Relaxed structures: BeSi3 on amorphous ZrO2

The learned potential PET-MAD made the oxide and the electrode by melting and quenching. DFT then relaxed the atoms toward forces of 0.1 eV/Å.

A periodic stack of oxide and electrode (Be24O84Si73Zr42), relaxed in r2SCAN:
223
Lattice="10.5 0 0 0 10.5 0 0 0 28.072" pbc="T T T"
O 8.547 1.133 0.016
Zr 3.289 2.857 0.095
O 6.581 5.512 0.119
Zr 3.96 9.482 0.15
Zr 0.983 6.26 0.287
Zr 9.931 2.674 0.934
Zr 9.201 9.648 0.9
O 3.418 0.786 0.991
Zr 6.647 1.5 0.992
O 7.842 7.977 1.01
O 0.214 8.086 1.071
O 0.294 4.587 1.185
O 5.058 3.144 1.278
O 0.09 0.687 1.439
O 7.837 3.193 1.525
O 5.057 8.636 1.716
O 4.684 5.879 1.835
O 7.489 10.28 1.894
Zr 6.605 4.781 2.024
O 2.421 2.913 2.067
O 2.557 9.043 2.105
O 1.986 6.332 2.183
Zr 1.914 0.497 2.402
Zr 6.855 8.448 2.722
O 5.847 1.431 2.916
Zr 3.754 7.43 2.897
O 10.21 2.95 2.989
O 7.462 6.375 3.014
Zr 0.734 7.952 3.04
Zr 1.206 4.456 3.132
Zr 4.215 2.72 3.297
O 9.16 8.476 3.286
O 10.45 6.116 3.715
O 5.795 4.12 3.8
O 0.682 9.911 3.752
O 2.92 1.18 3.975
O 8.501 1.069 4.082
O 3.063 4.32 4.122
O 5.357 7.489 4.087
O 2.335 7.638 4.44
Zr 8.742 6.572 4.605
O 4.985 10.011 4.647
Zr 6.533 0.89 4.745
O 7.37 9.258 4.792
Zr 9.431 2.852 4.879
O 8.405 4.651 4.918
Zr 9.479 10.007 4.893
O 0.718 3.89 5.095
O 4.873 2.132 5.299
O 10.31 1.264 5.804
O 7.391 2.561 5.825
Zr 6.276 4.383 5.765
O 9.972 8.002 5.797
Zr 3.661 0.429 5.914
Zr 5.722 8.403 5.928
Zr 2.621 4.071 6.078
O 6.982 6.49 6.086
O 1.729 10.159 6.249
Be 1.18 1.115 6.39
O 4.487 4.753 6.44
Zr 1.892 8.108 6.446
O 2.331 2.124 6.55
O 3.838 8.709 6.516
O 1.793 5.843 6.764
Be 9.522 8.267 7.258
Be 7.357 2.193 7.351
Be 7.527 6.581 7.555
Si 6.203 0.193 7.693
Si 8.702 0.071 7.871
Si 9.295 2.822 8.331
Si 9.407 5.464 8.357
Si 1.263 5.656 8.384
Si 4.112 0.864 8.707
Si 6.251 8.14 8.726
Si 0.392 9.133 8.746
Si 6.253 3.925 8.833
Si 2.406 7.525 9.107
Si 1.91 0.311 9.322
Be 8.35 7.674 9.3
Si 0.573 2.126 9.596
Si 4.279 2.973 9.817
Si 2.064 3.907 9.839
Si 7.377 9.909 9.79
Be 6.584 5.998 9.9
Si 4.539 7.403 10.13
Si 8.106 3.639 10.274
Si 4.458 9.804 10.46
Si 9.115 5.747 10.757
Si 9.565 9.142 10.751
Si 1.265 8.15 11.026
Si 10.073 0.905 11.341
Be 6.148 0.166 11.526
Si 0.766 4.916 11.528
Si 2.353 10.226 11.601
Si 5.069 2.124 11.871
Be 3.337 8.232 11.898
Si 5.91 5.8 12.078
Be 5.312 8.73 12.247
Si 8.579 2.398 12.425
Si 9.134 7.504 12.54
Si 1.861 6.586 12.707
Si 6.541 3.614 13.009
Si 3.836 5.324 13.145
Si 3.408 1.198 13.297
Si 10.495 3.513 13.271
Si 0.447 0.271 13.424
Si 6.976 7.56 13.366
Si 6.689 9.968 13.53
Be 1.527 8.789 13.688
Be 4.316 3.266 13.929
Si 3.726 8.558 14.03
Si 8.619 0.648 14.148
Be 0.193 7.091 14.113
Be 9.875 9.038 14.322
Si 1.55 2.077 14.45
Si 9.473 5.218 14.508
Si 4.777 10.441 14.825
Si 4.36 6.595 15.086
Be 3.037 4.685 15.199
Si 6.414 3.146 15.351
Si 1.102 5.72 15.584
Si 6.628 6.992 15.604
Si 1.22 8.221 15.875
Si 7.633 4.958 16.077
Si 8.652 8.683 16.121
Si 7.945 1.56 16.209
Si 4.472 3.703 16.552
Si 1.178 1.505 16.748
Si 9.951 4.972 17.02
Si 2.991 7.17 17.013
Si 0.15 9.904 17.122
Si 4.535 0.041 17.166
Si 9.727 2.674 17.318
Si 5.407 7.392 17.546
Be 8.245 10.159 17.625
Si 9.147 7.054 17.735
Be 6.513 0.774 17.868
Si 4.759 2.123 18.264
Si 5.26 5.203 18.301
Si 1.924 5.49 18.272
Be 3.854 8.812 18.329
Si 7.481 4.471 18.483
Be 5.933 9.28 18.602
Si 2.586 1.473 18.703
Si 7.166 7.039 19.047
Si 0.211 6.634 19.395
Si 10.098 10.258 19.403
Si 9.496 2.079 19.564
Si 7.739 0.337 19.723
Be 6.748 2.782 19.822
Si 2.616 7.543 19.774
Si 3.623 5.053 19.99
Be 8.709 5.691 20.077
Si 2.36 10.07 20.192
Si 2.326 3.105 20.481
Si 4.713 8.781 20.531
Be 0.622 8.531 20.568
Be 7.102 8.819 20.579
O 6.591 3.507 21.186
Be 0.136 2.861 21.275
O 4.449 5.415 21.488
O 8.393 5.635 21.601
O 3.173 2.335 21.842
Zr 6.41 6.529 21.811
O 5.527 1.356 22.09
O 0.426 8.19 22.095
O 7.26 8.434 22.057
Zr 3.868 0.135 22.33
O 0.301 1.54 22.306
Zr 10.45 6.205 22.318
O 10.241 3.935 22.431
Zr 4.993 3.287 22.549
Zr 3.275 7.154 22.477
Be 9.388 1.077 22.623
O 8.085 1.774 22.587
Zr 8.146 3.774 22.649
O 1.812 5.695 22.708
Zr 6.919 10.481 22.712
Zr 0.948 10.02 22.907
O 9.234 10.133 23.112
O 5.193 7.25 23.244
O 2.791 9.078 23.206
Zr 1.647 3.088 23.275
O 6.414 4.768 23.381
O 3.444 3.989 23.911
O 5.339 10.046 24.02
O 2.019 1.152 24.141
O 9.648 6.207 24.08
O 5.557 2.522 24.414
O 8.43 3.482 24.7
O 3.116 7.032 24.705
O 0.54 9.034 24.799
O 7.474 0.407 25.064
O 1.1 3.913 25.094
Zr 5.296 8.012 25.137
Zr 8.977 9.447 25.121
O 7.356 8.149 25.258
Zr 6.202 4.255 25.531
Zr 2.838 5.088 25.52
O 10.038 0.792 25.662
Zr 5.317 0.899 25.727
O 5.008 5.962 25.657
Zr 9.739 5.08 25.766
O 7.707 5.546 25.906
Zr 2.044 8.262 25.905
O 3.989 9.371 26.022
Zr 8.479 1.992 26.133
Zr 1.523 1.065 26.193
O 1.157 6.365 26.191
O 3.533 1.646 26.453
O 6.569 2.449 26.766
O 4.45 4.044 26.757
O 9.492 3.451 27.1
O 9.038 8.99 27.069
Zr 7.697 7.176 27.242
O 1.841 9.888 27.186
O 5.607 7.777 27.259
O 9.556 6.24 27.449
O 5.633 0.219 27.696
O 1.302 2.33 27.717
O 2.612 4.951 27.77
O 2.986 7.522 27.764
Zr 4.595 6.018 27.878

A periodic stack of oxide and electrode (Be24O84Si73Zr42), relaxed in r2SCAN:
223
Lattice="10.5 0 0 0 10.5 0 0 0 28.4252" pbc="T T T"
O 5.827 9.994 0.065
Zr 3.972 0.235 0.169
Zr 7.225 1.151 0.153
Zr 1.837 3.648 0.459
Zr 8.981 3.694 0.575
O 2.688 1.759 0.751
Zr 6.494 6.124 0.814
O 0.269 5.042 0.939
O 2.583 6.698 1.312
O 10.433 2.622 1.506
O 7.329 2.873 1.463
O 10.196 7.517 1.487
Zr 1.6 8.722 1.51
O 8.225 5.258 1.777
Zr 8.608 8.902 1.757
O 5.197 1.157 1.868
O 10.498 9.998 1.94
O 8.05 0.482 2.036
O 6.964 7.701 2.231
O 2.93 3.736 2.347
O 5.426 5.137 2.273
O 3.095 10.066 2.279
Zr 3.468 1.817 2.713
Zr 10.152 5.868 2.832
Zr 10.026 1.249 2.907
Zr 3.46 5.659 2.976
Zr 7.14 4.114 3.3
O 1.51 1.38 3.411
O 4.37 7.412 3.534
O 1.73 8.181 3.465
Zr 6.687 0.805 3.559
O 1.391 5.394 3.675
O 8.317 2.317 3.817
O 7.901 9.389 3.886
O 5.621 2.715 4.019
O 5.429 9.755 4.003
O 9.041 4.74 4.05
O 9.611 7.339 4.205
Zr 6.33 7.861 4.162
Zr 3.48 9.213 4.198
O 6.759 5.832 4.498
O 3.61 1.01 4.693
O 10.075 0.287 4.816
O 3.695 4.744 4.95
O 0.214 2.797 5.115
Zr 1.543 1.079 5.409
Zr 0.822 7.782 5.37
O 7.358 0.84 5.551
Zr 1.467 4.477 5.61
O 2.022 9.578 5.627
Zr 4.476 2.789 5.746
Zr 8.543 5.945 5.727
O 2.43 6.749 5.778
Zr 8.904 2.32 5.929
Zr 8.579 9.695 5.861
O 7.511 7.816 5.999
O 4.803 7.995 6.023
O 0.046 5.873 6.087
O 2.511 2.705 6.218
O 7.865 4.04 6.244
Zr 4.092 6.074 6.651
O 10.052 8.501 6.854
O 5.02 4.249 7.126
O 9.378 0.68 7.159
Be 7.048 7.834 7.49
Be 4.898 8.547 7.474
Si 5.562 1.23 7.682
Be 8.282 4.153 7.784
Si 0.013 3.72 8.191
Si 2.055 4.907 8.231
Be 10.019 7.941 8.32
Si 6.636 9.807 8.393
Be 5.415 3.72 8.501
Si 8.336 6.204 8.697
Si 8.877 0.594 8.789
Si 7.307 2.451 8.909
Si 3.148 8.533 8.99
Si 2.087 0.153 9.237
Si 6.04 6.643 9.197
Si 1.455 6.88 9.218
Si 3.973 1.509 9.332
Si 0.319 1.75 9.291
Si 3.231 3.636 9.747
Be 7.132 4.513 9.669
Be 9.477 4.6 10.083
Si 9.639 9.287 10.186
Be 9.927 6.936 10.328
Si 4.865 5.1 10.557
Be 6.255 9.851 10.569
Be 3.098 6.781 10.867
Be 1.082 5.671 11.033
Si 4.263 8.895 11.137
Si 8.026 3.049 11.241
Si 0.893 10.412 11.227
Si 6.302 7.699 11.311
Si 4.674 0.784 11.4
Si 0.015 2.144 11.626
Si 2.019 3.409 11.72
Si 8.064 9.217 11.875
Si 7 0.948 12.051
Si 6.202 4.242 12.386
Si 10.104 6.258 12.594
Si 3.299 1.853 13.015
Si 1.883 5.338 13.115
Si 6.006 6.379 13.271
Si 3.526 8.747 13.329
Si 1.335 9.415 13.263
Be 10.067 2.31 13.814
Si 9.217 4.437 13.95
Si 5.085 2.977 14.042
Si 3.744 6.516 13.988
Si 8.573 8.94 14.204
Si 1.347 1.018 14.253
Si 6.416 1.019 14.332
Si 0.069 7.764 14.469
Be 7.909 2.815 14.748
Si 8.886 0.684 14.932
Si 0.866 3.939 14.867
Si 4.688 10.054 14.956
Si 7.02 7.394 15.153
Si 10.014 5.813 15.757
Si 3.942 3.21 16.123
Si 3.487 7 16.346
Si 1.481 8.406 16.354
Si 5.392 8.401 16.4
Si 1.277 0.224 16.496
Si 3.511 0.897 16.502
Be 7.715 1.525 16.526
Si 7.927 5.916 16.748
Si 7.384 3.672 16.778
Si 1.697 3.311 16.977
Be 9.543 0.566 17.232
Be 3.053 5.053 17.443
Be 0.861 5.293 17.442
Si 5.465 2.954 17.894
Si 8.624 9.199 18.057
Be 0.62 1.654 18.24
Si 5.064 0.706 18.265
Si 0.993 7.288 18.329
Si 8.736 2.409 18.364
Si 6.3 9.26 18.413
Be 4.197 6.417 18.662
Si 9.978 4.346 18.873
Si 8.16 5.904 19.102
Si 4.193 4.286 19.342
Si 10.141 10.395 19.541
Si 9.564 7.715 19.61
Si 2.883 8.095 19.594
Si 3.473 10.432 19.827
Si 7.341 2.042 20.247
Si 6 5.775 20.188
Si 5.166 7.948 20.212
Be 7.754 10.35 20.23
Si 1.594 1.244 20.305
Be 1.3 9.373 20.681
Si 0.87 4.317 20.831
Si 2.87 3.167 21.021
Be 5.932 3.652 20.994
Si 9.531 1.421 21.231
Be 9.264 3.597 21.15
O 4.119 0.002 21.395
O 7.554 9.487 21.5
O 1.173 5.866 21.551
Zr 9.459 8.944 22.056
Zr 2.588 7.238 22.229
O 1.177 8.927 22.2
O 8.491 4.221 22.298
O 5.5 3.773 22.486
Zr 5.763 9.768 22.518
O 9.521 0.587 22.694
Be 5.211 5.418 22.708
O 9.12 6.975 22.696
Zr 2.545 10.482 22.927
Zr 10.207 5.267 23.038
O 3.756 5.847 23.339
O 3.8 8.652 23.279
Zr 3.923 2.812 23.577
O 6.448 8.253 23.608
O 2.055 1.824 23.677
O 6.793 0.522 23.83
O 4.356 0.805 23.793
Zr 7.192 3.945 23.823
O 6.263 5.79 23.84
O 1.193 6.787 24.036
O 9.266 9.03 24.304
Zr 8.126 7.137 24.524
Zr 8.694 0.489 24.644
O 0.643 4.212 24.599
O 8.679 5.114 24.711
O 8.307 2.559 24.761
Zr 4.935 7.447 24.82
O 1.622 10.047 24.835
O 5.616 2.995 25.009
Zr 2.323 5.41 25.218
O 3.11 3.442 25.372
Zr 0.92 8.312 25.537
Zr 5.5 0.725 25.598
O 10.301 1.339 25.599
Zr 1.82 1.584 25.697
O 2.876 7.6 25.762
Zr 9.721 3.42 25.934
O 5.174 9.244 25.879
O 6.734 7.236 25.951
O 9.643 7.275 26.004
O 4.321 5.736 26.066
O 7.372 0.119 26.303
O 3.442 0.801 26.618
Zr 4.999 3.88 26.913
O 1.52 5.755 27
O 1.031 2.942 27.144
O 9.293 4.822 27.309
Zr 6.846 8.729 27.322
O 5.552 1.89 27.471
O 8.594 2.301 27.595
O 0.904 8.215 27.637
O 6.509 4.677 27.809
Zr 3.277 6.94 27.786
Zr 10.079 6.641 27.919
O 3.548 4.496 28.2
O 5.253 7.313 28.203
O 8.079 7.299 28.37
O 3.098 8.955 28.422
O 8.347 9.778 28.394

A periodic stack of oxide and electrode (Be24O84Si73Zr42), relaxed in r2SCAN:
223
Lattice="10.5 0 0 0 10.5 0 0 0 28.123" pbc="T T T"
Zr 3.828 4.065 0.131
O 5.639 5.274 0.098
Zr 7.447 9.544 0.056
Zr 7.411 2.184 0.274
O 9.189 3.44 0.395
O 1.596 8.275 0.45
O 9.547 8.952 0.826
O 0.699 0.902 0.869
O 8.504 0.65 0.997
O 2.842 5.671 0.97
O 5.95 0.296 1.213
Zr 5.832 6.87 1.335
O 3.201 10.426 1.333
O 8.048 5.74 1.474
O 0.2 6.031 1.63
O 1.083 3.399 1.688
O 4.438 8.245 1.74
O 7.134 8.452 1.899
Zr 2.346 1.722 2.149
O 7.178 3.042 2.109
Zr 9.215 7.395 2.135
O 3.807 3.409 2.171
Zr 2.308 8.767 2.271
Zr 9.894 0.153 2.451
Zr 9.073 4 2.53
Zr 1.948 5.035 2.766
Zr 5.347 9.72 3.001
Zr 5.506 2.463 3.109
O 5.759 6.078 3.075
O 0.185 8.618 3.104
O 1.508 0.09 3.18
O 9.688 2.135 3.303
O 2.312 7.002 3.267
O 4.052 1.02 3.388
O 6.469 0.781 3.936
O 0.119 4.575 3.933
O 8.748 7.086 4.111
O 3.62 9.129 4.102
O 2.062 2.43 4.22
O 7.915 4.594 4.207
O 8.989 10.174 4.237
O 6.381 8.784 4.546
O 2.934 5.029 4.587
Zr 6.609 6.738 4.711
O 5.429 3.403 4.76
Zr 2.658 0.348 5.004
Zr 0.213 2.49 5.144
Zr 2.963 7.123 5.223
Zr 10.434 8.895 5.213
Zr 9.599 5.616 5.447
O 0.617 6.949 5.522
Zr 7.428 10.289 5.506
O 0.59 0.556 5.577
O 4.868 6.825 5.593
Zr 3.555 3.7 5.968
O 1.972 8.991 6.008
Zr 7.13 3.665 6.051
O 9.308 3.652 6.092
O 3.582 1.602 6.311
O 8.741 8.738 6.304
O 7.458 1.687 6.39
O 7.626 5.809 6.385
O 1.5 3.481 6.599
O 5.31 4.083 7.045
Be 2.23 9.374 7.499
Be 3.318 0.877 7.686
Si 3.148 5.89 7.773
Be 8.72 8.767 7.835
Be 7.922 1.579 7.913
Be 8.056 5.95 7.882
Si 0.939 3.552 8.211
Si 4.527 9.501 8.245
Be 5.064 4.721 8.405
Si 6.805 9.977 8.443
Si 10.096 1.697 8.603
Si 10.198 5.531 8.553
Si 4.739 7.255 8.849
Si 0.208 8.912 8.921
Si 1.522 6.967 9.009
Si 1.509 0.365 9.054
Si 7.064 7.538 9.133
Si 7.195 3.731 9.178
Si 2.994 3.941 9.538
Si 3.9 1.694 9.717
Si 6.229 1.588 9.817
Be 5.168 3.649 10.297
Si 3.123 7.51 10.61
Si 3.976 9.673 10.608
Si 9.849 1.977 10.879
Si 10.038 5.354 10.882
Be 2.484 0.718 11.08
Si 8.438 3.746 11.148
Si 10.245 8.881 11.243
Si 7.078 7.186 11.433
Si 1.583 4.4 11.531
Be 3.87 4.623 11.79
Si 8.982 0.186 11.948
Si 6.743 0.579 11.873
Si 5.762 9.015 12.03
Si 1.259 2.206 12.114
Si 5.97 5.192 12.053
Si 9.284 7.038 12.299
Si 3.374 6.985 12.843
Si 4.179 2.918 13.221
Si 1.025 9.228 13.153
Si 2.999 10.4 13.196
Si 7.612 3.777 13.312
Si 2.165 5.165 13.645
Si 6.247 1.928 13.688
Be 4.475 5.128 13.759
Si 4.532 8.689 13.943
Si 9.852 0.1 14.103
Be 8 7.46 14.155
Si 1.239 7.248 14.322
Si 0.624 2.062 14.398
Si 6.753 5.665 14.351
Be 9.788 6.133 14.436
Si 2.93 1.575 14.9
Be 3.309 3.938 15.112
Si 8.104 9.483 15.22
Si 10.21 4.061 15.377
Si 6.402 0.693 15.733
Si 5.048 5.229 15.881
Be 4.657 7.581 15.956
Si 9.172 7.441 16.208
Si 2.494 7.908 16.163
Be 4.16 0.67 16.598
Si 1.718 4.257 16.61
Be 9.627 9.52 17.037
Si 2.239 10.057 17.086
Si 9.307 2.885 17.194
Si 5.488 9.205 17.22
Si 7.152 2.156 17.456
Si 0.185 0.969 17.714
Si 5.513 3.796 17.703
Si 1.868 6.311 17.74
Be 5.479 6.338 17.745
Si 7.58 6.919 17.853
Si 7.688 9.262 18.146
Si 1.808 2.608 18.271
Si 3.975 1.969 18.392
Si 0.018 7.757 18.409
Si 3.687 6.568 19.209
Si 9.535 4.016 19.271
Si 4.7 8.663 19.407
Si 2.838 10.071 19.376
Si 8.949 6.234 19.634
Si 6.621 1.628 19.744
Si 5.524 5.135 19.696
Si 9.948 0.357 19.859
Be 0.779 5.8 19.851
Be 4.65 3.169 20.216
Si 1.185 3.565 20.241
Be 4.554 0.764 20.266
Si 7.742 10.184 20.34
Be 0.482 8.949 20.537
Be 7.771 3.291 20.73
Si 7.052 6.609 20.887
O 2.013 9.472 20.895
Si 9.813 2.328 21.013
O 1.462 6.457 21.052
Be 6.197 8.683 21.095
O 4.06 3.186 21.665
Zr 3.307 5.278 21.669
O 4.322 0.686 21.812
O 10.185 8.491 21.855
O 7.256 3.727 22.078
Zr 3.681 9.036 22.124
O 4.256 7.069 22.228
Be 3.384 1.908 22.431
Zr 0.3 0.121 22.605
Zr 5.884 2.278 22.618
O 7.177 6.342 22.637
Zr 0.482 6.685 22.746
O 5.905 8.854 22.714
O 1.884 1.571 22.804
Zr 8.122 8.565 22.79
O 9.825 4.923 22.871
Zr 0.365 3.143 23.346
O 1.785 4.916 23.307
O 2.063 7.836 23.373
O 8.989 10.223 23.607
Zr 8.036 4.642 23.789
O 4.079 2.208 23.907
O 4.259 5.262 23.869
Zr 5.493 6.801 23.887
O 9.418 7.328 23.985
O 3.701 9.906 24.055
O 6.599 1.019 24.205
O 6.295 3.624 24.216
O 1.176 10.072 24.396
O 9.088 3 24.542
O 7.183 8.463 24.77
Zr 2.541 1.081 24.886
Zr 8.839 1.023 25.12
Zr 2.741 4.681 25.131
Zr 5.589 9.78 25.069
O 1.585 2.901 25.151
O 4.511 7.922 25.189
Zr 2.39 8.453 25.247
O 7.514 5.868 25.41
Zr 5.715 2.546 25.763
Zr 8.865 7.623 25.888
O 4.437 0.92 25.955
O 2.406 6.477 26.017
O 4.231 3.892 26.236
O 0.495 8.083 26.284
O 8.925 9.616 26.533
O 10.356 1.271 26.567
O 2.387 10.132 26.63
O 7.19 0.969 26.693
O 7.267 3.519 26.775
O 9.694 5.995 27.043
O 5.584 9.44 27.134
O 1.693 4.409 27.227
Zr 7.784 5.296 27.524
Zr 0.378 9.854 27.48
O 7.469 7.467 27.593
Zr 0.655 2.735 27.829
Zr 1.134 6.421 27.759
Zr 4.351 0.455 27.956
O 2.755 2.179 28.11
O 5.306 2.388 28.071

A periodic stack of oxide and electrode (Be24O84Si73Zr42), relaxed in r2SCAN:
223
Lattice="10.5 0 0 0 10.5 0 0 0 28.1105" pbc="T T T"
O 8.481 3.114 0.19
Zr 3.708 9.548 0.183
O 7.954 0.047 0.268
Zr 6.609 1.835 0.262
Zr 4.009 5.987 0.446
O 10.297 1.351 0.926
O 8.176 7.359 1.14
O 0.379 3.859 1.234
O 2.463 0.079 1.263
O 3.424 7.795 1.341
O 10.353 9.129 1.269
O 5.017 1.541 1.594
O 3.219 4.346 1.698
O 0.307 6.658 1.796
O 5.605 9.15 1.757
O 7.92 4.747 1.987
O 5.307 6.186 2.084
O 7.452 1.84 2.222
Zr 9.142 2.996 2.197
Zr 0.824 0.217 2.358
Zr 1.384 5.102 2.501
Zr 3.805 2.586 2.775
Zr 9.318 7.886 2.776
Zr 6.506 0.16 3.022
Zr 4.47 7.875 3.14
O 8.277 9.623 3.153
O 2.077 1.641 3.352
Zr 6.576 5.291 3.361
O 10.015 1.523 3.503
O 10.305 4.163 3.648
O 2.762 6.518 3.71
O 5.138 3.824 3.85
O 0.302 9.361 3.953
O 7.851 6.755 4.059
O 4.93 1.23 4.184
O 2.442 3.976 4.254
O 3.129 9.082 4.26
O 5.793 9.126 4.345
O 10.424 6.768 4.398
O 7.746 4.006 4.596
O 5.273 6.516 4.706
O 7.481 1.052 4.772
Zr 0.826 2.627 4.838
Zr 1.552 7.897 4.947
Zr 9.228 0.091 5.007
Zr 3.732 5.146 5.248
Zr 9.21 5.328 5.269
Zr 6.315 2.625 5.392
Zr 4.289 10.272 5.604
O 8.286 8.924 5.828
Zr 6.669 7.75 5.856
O 10.418 1.338 6.001
O 0.11 4.232 6.204
O 2.495 6.428 6.304
O 5.308 4.257 6.369
O 4.93 8.638 6.623
O 5.525 1.161 6.739
O 7.902 6.143 6.67
Si 2.469 1.401 6.937
Be 8.913 9.061 7.253
Si 0.593 8.549 7.49
Be 0.669 4.178 7.641
Si 7.855 2.633 7.775
Be 4.813 4.388 7.808
Si 2.81 3.551 7.971
Si 2.186 6.044 7.95
Si 4.596 1.461 8.143
Be 7.741 6.177 8.211
Be 4.962 8.447 8.165
Si 8.361 0.393 8.42
Si 1.655 10.403 8.508
Si 7.229 8.654 8.75
Be 9.389 7.79 8.896
Si 9.526 3.704 9.089
Si 4.264 6.525 9.116
Si 6.106 2.796 9.349
Be 0.787 2.252 9.376
Be 0.835 7.267 9.407
Si 3.808 10.121 9.398
Si 6.198 5.145 9.621
Si 10.223 0.258 9.831
Si 9.588 5.888 9.971
Si 2.261 3.711 10.238
Si 7.444 1.243 10.527
Si 9.536 2.221 10.914
Si 0.46 8.83 10.962
Si 1.256 5.643 11.13
Si 7.141 8.391 11.052
Si 3.335 6.78 11.29
Be 1.866 1.834 11.396
Be 3.712 0.788 11.472
Si 3.669 9.06 11.594
Si 3.771 3.007 11.786
Si 8.475 6.695 11.892
Si 6.643 5.226 12.049
Be 5.704 1.939 12.34
Si 1.76 10.275 12.319
Si 7.228 10.318 12.391
Be 5.593 8.528 12.625
Si 10.035 8.106 13.025
Si 9.566 2.968 13.057
Si 4.861 6.32 13.105
Si 4.904 0.069 13.199
Si 0.491 4.765 13.212
Si 7.287 3.35 13.252
Si 2.455 3.596 13.667
Si 9.007 9.998 13.959
Si 2.352 8.911 14.165
Si 5.663 1.9 14.643
Si 6.27 7.75 14.662
Si 10.103 1.468 14.757
Be 0.743 7.76 14.849
Si 3.675 5.171 14.87
Si 3.475 0.212 15.096
Si 10.197 5.93 15.122
Si 1.885 1.932 15.174
Si 7.887 6.189 15.363
Si 7.241 4.023 15.522
Si 7.717 9.348 15.746
Be 2.751 6.998 15.822
Si 5.002 3.635 16.032
Si 6.965 0.902 16.363
Si 4.724 7.744 16.439
Si 8.712 2.419 16.481
Si 1.456 8.547 16.785
Be 2.71 5.07 17.033
Si 4.338 9.986 17.111
Si 1.573 3.005 17.249
Si 0.427 5.048 17.232
Si 7.96 7.606 17.269
Si 9.506 10.364 17.788
Be 1.857 6.687 18.021
Si 10.079 8.08 17.986
Si 4.915 2.875 18.273
Si 5.76 6.5 18.254
Si 2.367 10.089 18.254
Si 5.799 0.774 18.365
Si 0.752 1.259 18.62
Si 8.567 3.335 18.655
Si 6.533 4.357 19.013
Si 3.588 5.61 19.035
Si 2.922 3.353 19.254
Be 7.11 7.931 19.357
Si 7.807 10.087 19.443
Si 10.154 4.999 19.543
Be 7.496 1.858 19.983
Be 10.239 2.748 20.138
Si 9.351 7.293 20.058
Si 3.253 9.119 20.126
Be 10.015 9.592 20.124
Be 4.801 7.463 20.177
Be 7.706 5.753 20.271
Si 2.207 7.037 20.299
Be 5.464 9.716 20.267
Be 1.722 1.869 20.69
O 0.238 9.867 21.445
O 7.068 2.089 21.455
O 0.341 2.408 21.524
O 5.107 7.255 21.704
O 7.575 5.62 21.81
O 5.546 10.129 21.817
O 2.519 1.13 21.855
Zr 7.491 0.131 22.077
O 4.763 4.218 22.205
Zr 6.753 3.839 22.313
Zr 0.33 7.87 22.385
O 2.263 4.628 22.535
Zr 3.633 6.186 22.694
Zr 6.902 7.194 22.729
Zr 3.629 9.926 22.74
Zr 0.31 4.165 22.801
O 8.111 8.798 22.784
Zr 3.388 2.852 22.886
Zr 0.559 0.64 23.003
O 10.141 6.117 22.978
O 2.352 8.167 23.043
O 9.091 1.051 23.188
O 8.713 3.859 23.516
O 1.417 2.391 23.864
O 5.584 6.183 23.934
O 4.183 1.201 23.962
O 6.341 3.034 24.124
O 10.418 9.047 24.081
O 6.959 0.165 24.236
O 2.023 10.408 24.241
O 4.49 8.961 24.47
O 8.047 7.016 24.582
O 3.218 6.62 24.701
Zr 8.179 2.055 24.795
O 3.536 3.682 24.772
O 0.569 4.671 24.775
Zr 8.476 9.129 24.892
Zr 9.11 5.335 25.124
Zr 2.226 8.579 25.338
Zr 5.335 0.193 25.59
Zr 2.509 1.723 25.675
Zr 5.2 7.161 25.707
O 9.034 0.358 25.825
O 9.392 3.179 25.887
Zr 5.407 3.63 25.916
Zr 2.172 5.259 25.908
O 0.909 6.959 25.857
O 7.221 4.843 26.032
O 6.564 8.797 26.02
O 6.771 1.846 26.306
O 3.256 10.306 26.366
O 4.371 1.996 26.55
O 4.294 5.302 26.607
O 0.807 1.189 26.694
O 1.887 3.433 26.823
O 3.71 7.897 26.896
O 9.026 8.48 26.957
O 9.459 5.636 27.22
O 1.152 9.024 27.178
Zr 0.05 2.925 27.517
Zr 10.005 10.304 27.562
O 6.069 6.801 27.682
O 5.517 10.348 27.66
Zr 0.239 7.266 27.859
O 1.996 5.96 27.952
O 5.951 3.838 28.096
Zr 7.562 5.23 28.076
Zr 7.102 8.755 28.098
